Relaxed structures from a DFT study of WC (P-6m2); WC-type structure, in tension along [10-10]

They can include metastable forms, forms that only their symmetry keeps from distorting, and reference structures, such as a clean host or a free molecule. Many lattices were held, and may come from another functional.

The crystal (WC), relaxed in r2SCAN with its tensile strain held at 1% and its other strains free:
{"group": "Amm2", "cell": {"a": 2.832, "b": 2.904, "c": 5.094}, "sites": [["C", "2b", 0.5, 0, 0.333], ["W", "2a", 0, 0, 0.0004]]}

The crystal (WC), relaxed in r2SCAN with its tensile strain held at 2.5% and its other strains free:
{"group": "Amm2", "cell": {"a": 2.826, "b": 2.893, "c": 5.169}, "sites": [["C", "2b", 0.5, 0, 0.3326], ["W", "2a", 0, 0, 0.0008]]}

The crystal (WC), relaxed in r2SCAN with its tensile strain held at 5% and its other strains free:
{"group": "Amm2", "cell": {"a": 2.817, "b": 2.876, "c": 5.296}, "sites": [["C", "2b", 0.5, 0, 0.3321], ["W", "2a", 0, 0, 0.0012]]}

The crystal (WC), relaxed in r2SCAN with its tensile strain held at 7.5% and its other strains free:
{"group": "Amm2", "cell": {"a": 2.809, "b": 2.863, "c": 5.422}, "sites": [["C", "2b", 0.5, 0, 0.332], ["W", "2a", 0, 0, 0.0013]]}

The crystal (WC), relaxed in r2SCAN with its tensile strain held at 10% and its other strains free:
{"group": "Amm2", "cell": {"a": 2.801, "b": 2.854, "c": 5.548}, "sites": [["C", "2b", 0.5, 0, 0.3322], ["W", "2a", 0, 0, 0.0011]]}

The crystal (WC), relaxed in r2SCAN with its tensile strain held at 12.5% and its other strains free:
{"group": "Amm2", "cell": {"a": 2.793, "b": 2.845, "c": 5.674}, "sites": [["C", "2b", 0.5, 0, 0.3326], ["W", "2a", 0, 0, 0.0007]]}

The crystal (WC), relaxed in r2SCAN with its tensile strain held at 15% and its other strains free:
{"group": "Amm2", "cell": {"a": 2.787, "b": 2.835, "c": 5.8}, "sites": [["C", "2b", 0.5, 0, 0.3333], ["W", "2a", 0, 0, 0]]}

The crystal (WC), relaxed in r2SCAN with its tensile strain held at 17.5% and its other strains free:
{"group": "Amm2", "cell": {"a": 2.781, "b": 2.829, "c": 5.926}, "sites": [["C", "2b", 0.5, 0, 0.3345], ["W", "2a", 0, 0, 0.9988]]}

The crystal (WC), relaxed in r2SCAN with its tensile strain held at 20% and its other strains free:
{"group": "Amm2", "cell": {"a": 2.779, "b": 2.823, "c": 6.052}, "sites": [["C", "2b", 0.5, 0, 0.3362], ["W", "2a", 0, 0, 0.9971]]}

The crystal (WC), relaxed in r2SCAN with its tensile strain held at 25% and its other strains free:
{"group": "Amm2", "cell": {"a": 2.777, "b": 2.814, "c": 6.304}, "sites": [["C", "2b", 0.5, 0, 0.3412], ["W", "2a", 0, 0, 0.9921]]}

The crystal (WC), relaxed in r2SCAN with its tensile strain held at 27.5% and its other strains free:
{"group": "Amm2", "cell": {"a": 2.779, "b": 2.812, "c": 6.43}, "sites": [["C", "2b", 0.5, 0, 0.3445], ["W", "2a", 0, 0, 0.9889]]}

The crystal (WC), relaxed in r2SCAN with its tensile strain held at 22.5% and its other strains free:
{"group": "Amm2", "cell": {"a": 2.778, "b": 2.818, "c": 6.178}, "sites": [["C", "2b", 0.5, 0, 0.3386], ["W", "2a", 0, 0, 0.9947]]}

The crystal (WC), relaxed in PBEsol with its tensile strain held at 1% and its other strains free:
{"group": "Amm2", "cell": {"a": 2.824, "b": 2.891, "c": 5.072}, "sites": [["C", "2b", 0.5, 0, 0.3329], ["W", "2a", 0, 0, 0.0004]]}

The crystal (WC), relaxed in PBEsol with its tensile strain held at 2.5% and its other strains free:
{"group": "Amm2", "cell": {"a": 2.818, "b": 2.88, "c": 5.148}, "sites": [["C", "2b", 0.5, 0, 0.3323], ["W", "2a", 0, 0, 0.001]]}

The crystal (WC), relaxed in PBEsol with its tensile strain held at 5% and its other strains free:
{"group": "Amm2", "cell": {"a": 2.808, "b": 2.864, "c": 5.273}, "sites": [["C", "2b", 0.5, 0, 0.3317], ["W", "2a", 0, 0, 0.0016]]}

The crystal (WC), relaxed in PBEsol with its tensile strain held at 7.5% and its other strains free:
{"group": "Amm2", "cell": {"a": 2.798, "b": 2.85, "c": 5.399}, "sites": [["C", "2b", 0.5, 0, 0.3316], ["W", "2a", 0, 0, 0.0018]]}

The crystal (WC), relaxed in PBEsol with its tensile strain held at 10% and its other strains free:
{"group": "Amm2", "cell": {"a": 2.79, "b": 2.84, "c": 5.524}, "sites": [["C", "2b", 0.5, 0, 0.3315], ["W", "2a", 0, 0, 0.0019]]}

The crystal (WC), relaxed in PBEsol with its tensile strain held at 12.5% and its other strains free:
{"group": "Amm2", "cell": {"a": 2.78, "b": 2.831, "c": 5.65}, "sites": [["C", "2b", 0.5, 0, 0.3316], ["W", "2a", 0, 0, 0.0017]]}

The crystal (WC), relaxed in PBEsol with its tensile strain held at 15% and its other strains free:
{"group": "Amm2", "cell": {"a": 2.773, "b": 2.822, "c": 5.775}, "sites": [["C", "2b", 0.5, 0, 0.3321], ["W", "2a", 0, 0, 0.0012]]}

The crystal (WC), relaxed in PBEsol with its tensile strain held at 17.5% and its other strains free:
{"group": "Amm2", "cell": {"a": 2.767, "b": 2.815, "c": 5.901}, "sites": [["C", "2b", 0.5, 0, 0.3332], ["W", "2a", 0, 0, 0.0002]]}

The crystal (WC), relaxed in PBEsol with its tensile strain held at 20% and its other strains free:
{"group": "Amm2", "cell": {"a": 2.763, "b": 2.809, "c": 6.026}, "sites": [["C", "2b", 0.5, 0, 0.3346], ["W", "2a", 0, 0, 0.9988]]}

The crystal (WC), relaxed in PBEsol with its tensile strain held at 25% and its other strains free:
{"group": "Amm2", "cell": {"a": 2.758, "b": 2.799, "c": 6.278}, "sites": [["C", "2b", 0.5, 0, 0.3389], ["W", "2a", 0, 0, 0.9944]]}

The crystal (WC), relaxed in PBEsol with its tensile strain held at 27.5% and its other strains free:
{"group": "Amm2", "cell": {"a": 2.76, "b": 2.797, "c": 6.403}, "sites": [["C", "2b", 0.5, 0, 0.3421], ["W", "2a", 0, 0, 0.9913]]}

The crystal (WC), relaxed in PBEsol with its tensile strain held at 22.5% and its other strains free:
{"group": "Amm2", "cell": {"a": 2.76, "b": 2.804, "c": 6.152}, "sites": [["C", "2b", 0.5, 0, 0.3367], ["W", "2a", 0, 0, 0.9966]]}

The crystal (WC), relaxed in RPBE with its tensile strain held at 1% and its other strains free:
{"group": "Amm2", "cell": {"a": 2.854, "b": 2.925, "c": 5.132}, "sites": [["C", "2b", 0.5, 0, 0.333], ["W", "2a", 0, 0, 0.0004]]}

The crystal (WC), relaxed in RPBE with its tensile strain held at 2.5% and its other strains free:
{"group": "Amm2", "cell": {"a": 2.848, "b": 2.915, "c": 5.208}, "sites": [["C", "2b", 0.5, 0, 0.3325], ["W", "2a", 0, 0, 0.0008]]}

The crystal (WC), relaxed in RPBE with its tensile strain held at 5% and its other strains free:
{"group": "Amm2", "cell": {"a": 2.839, "b": 2.898, "c": 5.335}, "sites": [["C", "2b", 0.5, 0, 0.332], ["W", "2a", 0, 0, 0.0013]]}

The crystal (WC), relaxed in RPBE with its tensile strain held at 7.5% and its other strains free:
{"group": "Amm2", "cell": {"a": 2.83, "b": 2.884, "c": 5.462}, "sites": [["C", "2b", 0.5, 0, 0.332], ["W", "2a", 0, 0, 0.0014]]}

The crystal (WC), relaxed in RPBE with its tensile strain held at 10% and its other strains free:
{"group": "Amm2", "cell": {"a": 2.822, "b": 2.875, "c": 5.589}, "sites": [["C", "2b", 0.5, 0, 0.3321], ["W", "2a", 0, 0, 0.0012]]}

The crystal (WC), relaxed in RPBE with its tensile strain held at 12.5% and its other strains free:
{"group": "Amm2", "cell": {"a": 2.813, "b": 2.866, "c": 5.716}, "sites": [["C", "2b", 0.5, 0, 0.3324], ["W", "2a", 0, 0, 0.0009]]}

The crystal (WC), relaxed in RPBE with its tensile strain held at 15% and its other strains free:
{"group": "Amm2", "cell": {"a": 2.807, "b": 2.857, "c": 5.843}, "sites": [["C", "2b", 0.5, 0, 0.3331], ["W", "2a", 0, 0, 0.0002]]}

The crystal (WC), relaxed in RPBE with its tensile strain held at 17.5% and its other strains free:
{"group": "Amm2", "cell": {"a": 2.802, "b": 2.851, "c": 5.97}, "sites": [["C", "2b", 0.5, 0, 0.3344], ["W", "2a", 0, 0, 0.9989]]}

The crystal (WC), relaxed in RPBE with its tensile strain held at 20% and its other strains free:
{"group": "Amm2", "cell": {"a": 2.799, "b": 2.845, "c": 6.097}, "sites": [["C", "2b", 0.5, 0, 0.3362], ["W", "2a", 0, 0, 0.9971]]}

The crystal (WC), relaxed in RPBE with its tensile strain held at 25% and its other strains free:
{"group": "Amm2", "cell": {"a": 2.799, "b": 2.837, "c": 6.351}, "sites": [["C", "2b", 0.5, 0, 0.3414], ["W", "2a", 0, 0, 0.9919]]}

The crystal (WC), relaxed in RPBE with its tensile strain held at 27.5% and its other strains free:
{"group": "Amm2", "cell": {"a": 2.802, "b": 2.835, "c": 6.478}, "sites": [["C", "2b", 0.5, 0, 0.345], ["W", "2a", 0, 0, 0.9884]]}

The crystal (WC), relaxed in RPBE with its tensile strain held at 22.5% and its other strains free:
{"group": "Amm2", "cell": {"a": 2.799, "b": 2.841, "c": 6.224}, "sites": [["C", "2b", 0.5, 0, 0.3387], ["W", "2a", 0, 0, 0.9946]]}
